Relaxed structures: K0.5Na0.5Ta0.5Nb0.5O3/La0.5Bi0.5Ga0.25Sc0.75O3 on SrTiO3(001)

Each layer is strained to the substrate's lattice, and an alloy is one ordered cell. In a superlattice, the layers' middles were held while the interfaces relaxed.

Bulk La0.5Bi0.5Ga0.25Sc0.75O3, strained in its (001) plane, started from a⁻a⁻c⁺ tilts (La0.5Bi0.5Ga0.25Sc0.75O3), relaxed in r2SCAN:
{"group": "P-1", "cell": {"a": 5.524, "b": 5.524, "c": 8.213, "alpha": 90.09, "beta": 90.17, "gamma": 90.0}, "sites": [["Bi", "2i", 0.006, 0.4649, 0.2411], ["Ga", "1a", 0, 0, 0], ["La", "2i", 0.4883, 0.9661, 0.2485], ["O", "2i", 0.0825, 0.9691, 0.7559], ["O", "2i", 0.1946, 0.6943, 0.4372], ["O", "2i", 0.1955, 0.7104, 0.0503], ["O", "2i", 0.291, 0.1965, 0.0379], ["O", "2i", 0.3142, 0.1869, 0.463], ["O", "2i", 0.4024, 0.4868, 0.7514], ["Sc", "1b", 0, 0, 0.5], ["Sc", "1e", 0.5, 0.5, 0], ["Sc", "1h", 0.5, 0.5, 0.5]]}

Bulk La0.5Bi0.5Ga0.25Sc0.75O3, strained in its (001) plane, started from a⁻a⁻c⁻ tilts (La0.5Bi0.5Ga0.25Sc0.75O3), relaxed in r2SCAN:
{"group": "P-1", "cell": {"a": 5.524, "b": 5.524, "c": 8.301, "alpha": 90.16, "beta": 90.45, "gamma": 90.0}, "sites": [["Bi", "2i", 0.4602, 0.9976, 0.2415], ["Ga", "1a", 0, 0, 0], ["La", "2i", 0.0201, 0.4859, 0.2476], ["O", "2i", 0.0392, 0.9232, 0.2437], ["O", "2i", 0.1861, 0.6859, 0.5364], ["O", "2i", 0.2021, 0.7157, 0.9613], ["O", "2i", 0.2784, 0.2066, 0.0427], ["O", "2i", 0.3029, 0.1971, 0.4462], ["O", "2i", 0.482, 0.5824, 0.2491], ["Sc", "1b", 0, 0, 0.5], ["Sc", "1e", 0.5, 0.5, 0], ["Sc", "1h", 0.5, 0.5, 0.5]]}

A superlattice of the two layers (6 Bi, 3 Ga, 5 K, 7 La, 6 Na, 5 Nb, 72 O, 10 Sc and 6 Ta atoms), relaxed in r2SCAN:
120
Lattice="5.524 0 0 0 5.524 0 0.0805 -0.0365 48.6595" pbc="T T T"
Sc 2.795 2.777 0.042
Ta 5.503 5.507 0.064
O 4.583 3.786 0.17
O 0.131 0.1 1.976
K 2.775 5.511 2.012
Na 0.054 2.737 2.13
O 2.549 2.745 2.07
O 4.017 4.274 3.936
Nb 0.04 0 4.049
O 4.269 1.52 3.959
Ta 2.786 2.765 3.97
O 1.478 1.26 4.091
O 1.197 3.998 4.07
K 2.774 -0.004 6
O 5.482 0.012 6.003
Na 0.026 2.749 6.023
O 2.776 2.776 6.008
Ta 5.524 0.001 7.988
O 4.007 1.248 7.988
O 1.217 1.546 7.987
Nb 2.762 2.763 7.988
O 4.306 3.981 7.989
O 1.516 4.279 7.987
K 2.761 0.001 9.985
O 5.524 0.001 9.981
O 2.76 2.763 9.988
Na 5.524 2.764 9.985
Nb 5.524 0.002 11.982
O 1.515 1.247 11.982
O 4.306 1.547 11.981
Ta 2.762 2.764 11.982
O 1.217 3.981 11.983
O 4.008 4.281 11.981
K 2.762 0.002 13.979
O 5.523 0.002 13.982
O 2.763 2.764 13.975
Na 5.523 2.764 13.979
O 1.494 4.259 15.928
Ta 5.521 0.039 15.985
O 4.011 1.258 16.008
O 1.225 1.527 15.968
Nb 2.757 2.805 15.967
O 4.287 3.984 15.998
K 2.746 0.052 17.94
Na 0.035 2.877 17.906
O 2.636 2.787 17.982
O 0.067 5.436 17.969
O 4.408 1.651 19.767
O 3.885 4.426 19.94
Nb 5.487 0.091 19.999
Ta 2.755 2.841 19.971
O 1.647 1.156 20.146
O 1.196 3.962 20.141
O 5.264 0 21.901
O 3.067 2.718 21.896
La 2.758 0.11 22.164
Na 5.499 2.938 22.208
O 1.135 1.567 23.706
O 1.632 4.461 23.771
Sc 2.731 2.752 23.996
Ga 0.054 0.019 24.071
O 3.919 1.067 24.201
O 4.425 3.98 24.348
Bi 5.541 2.598 25.906
O 0.435 0.191 26.041
O 2.253 2.843 26.054
La 2.853 5.344 26.06
O 4.477 3.828 27.574
O 3.79 1.015 27.836
Sc 5.539 0 28.131
Sc 2.797 2.762 28.123
O 1.76 4.488 28.412
O 1.106 1.68 28.651
La 2.72 0.18 30.184
O 3.33 2.687 30.188
Bi 0.067 2.94 30.247
O 5.094 5.348 30.227
O 1.109 1.589 31.82
O 1.637 4.427 31.922
Ga 5.554 -0.012 32.233
Sc 2.792 2.75 32.233
O 3.948 1.073 32.544
O 4.476 3.911 32.646
O 0.492 0.156 34.238
Bi 5.527 2.553 34.213
O 2.259 2.82 34.275
La 2.863 5.321 34.274
O 4.491 3.818 35.824
O 3.831 1.015 36.036
Sc 5.567 -0.018 36.34
Sc 2.805 2.744 36.34
O 1.779 4.473 36.644
O 1.119 1.67 36.856
La 2.747 0.166 38.405
O 3.35 2.668 38.404
O 5.117 5.332 38.442
Bi 0.082 2.934 38.466
O 1.136 1.573 40.022
O 1.662 4.411 40.127
Ga 5.577 -0.025 40.424
Sc 2.819 2.734 40.429
O 3.974 1.059 40.74
O 4.499 3.897 40.847
O 0.51 0.128 42.41
Bi 5.558 2.546 42.399
O 2.294 2.792 42.458
La 2.889 5.305 42.463
O 4.534 3.781 44.023
O 3.862 0.985 44.251
Sc 2.814 2.724 44.513
Sc 0.091 5.485 44.473
O 1.824 4.466 44.752
O 1.158 1.627 45.011
La 2.77 0.161 46.523
O 3.34 2.712 46.564
O 5.228 5.243 46.601
Bi 5.55 2.926 46.655
O 1.238 1.474 48.225
O 1.702 4.37 48.299
O 4.002 0.991 48.614
